Relaxed structures from a DFT study of these cases:
- a 2-atom Mo cluster on monolayer 1T-SnS2
- a single Mo adatom on monolayer 1T-SnS2
- a 3-atom Mo cluster on monolayer 1T-SnS2
- a 4-atom Mo cluster on monolayer 1T-SnS2
- a 5-atom Mo cluster on monolayer 1T-SnS2
- a 6-atom Mo cluster on monolayer 1T-SnS2

They can include metastable forms and reference structures, such as a clean host or a free molecule. Learned potentials proposed many of the starting structures, and made any amorphous part.

A slab (Mo6S32Sn16, net moment 2 μB), relaxed in rev-vdW-DF2:
54
Lattice="14.7316 0 0 7.3658 12.7579 0 0 0 21.5616" pbc="T T F"
S 7.052 1.844 1.293
S 11.366 2.183 1.385
S 9.388 5.751 1.351
S 16.471 11.635 1.392
S 5.396 5.414 1.457
S 18.433 8.289 1.803
S 3.382 1.947 1.988
S 16.504 5.145 2.121
S 12.972 5.332 2.054
S 12.624 11.426 2.06
Sn 9.257 3.336 2.198
S 14.585 8.443 2.185
S 10.898 8.658 2.229
S 7.305 8.852 2.175
S 20.392 11.698 2.198
S 14.719 1.957 2.293
Sn 5.358 3.226 2.574
S 9.233 11.845 2.601
Sn 10.877 0.064 2.709
Sn 7.402 6.455 2.836
Sn 14.617 12.577 2.834
Sn 18.382 6.33 3.362
Sn 11.124 6.48 3.365
Sn 16.681 9.461 3.361
Sn 12.951 3.207 3.546
Sn 1.808 3.093 3.713
Sn 14.789 6.379 3.673
Sn 12.805 9.543 3.762
Sn 20.03 9.581 3.764
Sn 9.093 9.7 3.891
Sn 22.016 12.747 4.047
S 7.284 4.068 4.149
Sn 3.782 0.041 4.2
S 9.19 1.558 4.362
S 10.803 4.256 4.538
S 4.081 4.011 4.82
S 5.697 6.881 4.956
S 9.062 7.102 5.001
S 14.713 4.297 5.133
S 12.829 7.324 5.106
S 16.734 7.252 5.072
S 17.671 11.755 5.247
S 10.982 10.336 5.43
S 14.605 10.44 5.433
S 1.635 1.226 5.464
S 12.59 1.416 5.472
S 7.333 10.645 5.476
Mo 15.5 12.542 5.509
Mo 8.065 2.853 6.086
Mo 6.223 4.888 6.056
Mo 10.369 1.155 6.307
Mo 9.989 3.955 6.658
Mo 8.297 5.651 6.726
S 8.166 0.989 7.548

A slab (Mo6S32Sn16, net moment 0.2 μB), relaxed in PBEsol:
54
Lattice="14.5828 0 0 7.2914 12.629 0 0 0 21.3437" pbc="T T F"
S 14.583 1.85 1.475
S 12.666 5.363 1.552
S 16.499 5.363 1.551
S 14.583 8.682 1.814
S 3.857 2.06 1.925
S 10.725 2.06 1.925
S 10.94 8.442 1.983
S 18.226 8.442 1.983
S 9.156 11.491 1.994
S 20.01 11.491 1.994
S 5.533 5.171 2.08
S 9.05 5.171 2.08
S 7.291 8.36 2.051
S 12.794 11.649 2.13
S 16.372 11.649 2.13
S 7.291 2.114 2.226
Sn 12.781 3.124 2.663
Sn 16.384 3.124 2.663
Sn 14.583 6.462 2.754
Sn 3.709 6.33 3.373
Sn 10.874 6.33 3.373
Sn 7.291 12.484 3.356
Sn 5.464 9.435 3.517
Sn 9.118 9.435 3.517
Sn 12.743 9.546 3.528
Sn 16.422 9.547 3.528
Sn 7.291 6.305 3.588
Sn 10.951 12.589 3.618
Sn 18.215 12.589 3.619
Sn 7.291 0.032 3.712
Sn 5.492 3.145 3.707
Sn 9.091 3.145 3.708
S 14.583 4.84 4.736
S 12.866 7.237 4.778
S 16.299 7.237 4.777
S 5.44 7.36 5
S 9.143 7.36 5
S 7.291 10.455 4.974
S 10.932 10.412 5.06
S 18.233 10.412 5.06
S 14.583 10.51 5.074
S 1.689 0.836 5.177
S 12.894 0.835 5.177
S 5.473 1.052 5.185
S 9.109 1.052 5.185
S 7.291 4.256 5.151
S 3.585 4.445 5.239
S 10.997 4.445 5.239
Mo 13.099 3.245 5.359
Mo 16.067 3.245 5.358
Mo 12.991 5.409 6.429
Mo 16.174 5.409 6.428
Mo 14.583 1.774 6.676
Mo 14.583 4.049 7.626

A slab (Mo6S32Sn16, net moment 0.4 μB), relaxed in rev-vdW-DF2:
54
Lattice="14.7316 0 0 7.3658 12.7579 0 0 0 21.5616" pbc="T T F"
S 14.732 1.889 1.484
S 12.796 5.416 1.569
S 16.667 5.416 1.57
S 14.732 8.778 1.826
S 3.889 2.093 1.913
S 10.843 2.093 1.913
S 11.049 8.528 2.019
S 18.414 8.528 2.019
S 9.234 11.59 2.026
S 20.228 11.591 2.026
S 5.59 5.239 2.097
S 9.141 5.239 2.097
S 7.366 8.447 2.092
S 12.921 11.766 2.146
S 16.542 11.766 2.146
S 7.366 2.128 2.219
Sn 1.824 3.151 2.681
Sn 12.908 3.151 2.68
Sn 14.731 6.533 2.75
Sn 3.751 6.393 3.429
Sn 10.98 6.393 3.428
Sn 7.366 12.601 3.414
Sn 7.366 6.369 3.627
Sn 5.521 9.53 3.57
Sn 9.211 9.53 3.57
Sn 12.866 9.653 3.55
Sn 16.597 9.653 3.55
Sn 7.366 0.035 3.738
Sn 5.554 3.17 3.705
Sn 9.177 3.17 3.705
Sn 11.059 12.721 3.653
Sn 18.404 12.721 3.653
S 14.732 4.885 4.752
S 13.004 7.319 4.822
S 16.46 7.32 4.822
S 7.366 10.549 5.048
S 5.503 7.435 5.061
S 9.229 7.435 5.061
S 11.056 10.504 5.114
S 18.407 10.504 5.114
S 14.732 10.605 5.106
S 5.547 1.076 5.227
S 9.185 1.076 5.227
S 7.366 4.29 5.175
S 1.71 0.862 5.289
S 13.022 0.862 5.288
S 3.627 4.471 5.327
S 11.104 4.472 5.327
Mo 13.24 3.288 5.413
Mo 16.223 3.288 5.413
Mo 13.132 5.459 6.479
Mo 16.331 5.458 6.479
Mo 14.731 1.815 6.758
Mo 14.732 4.115 7.704
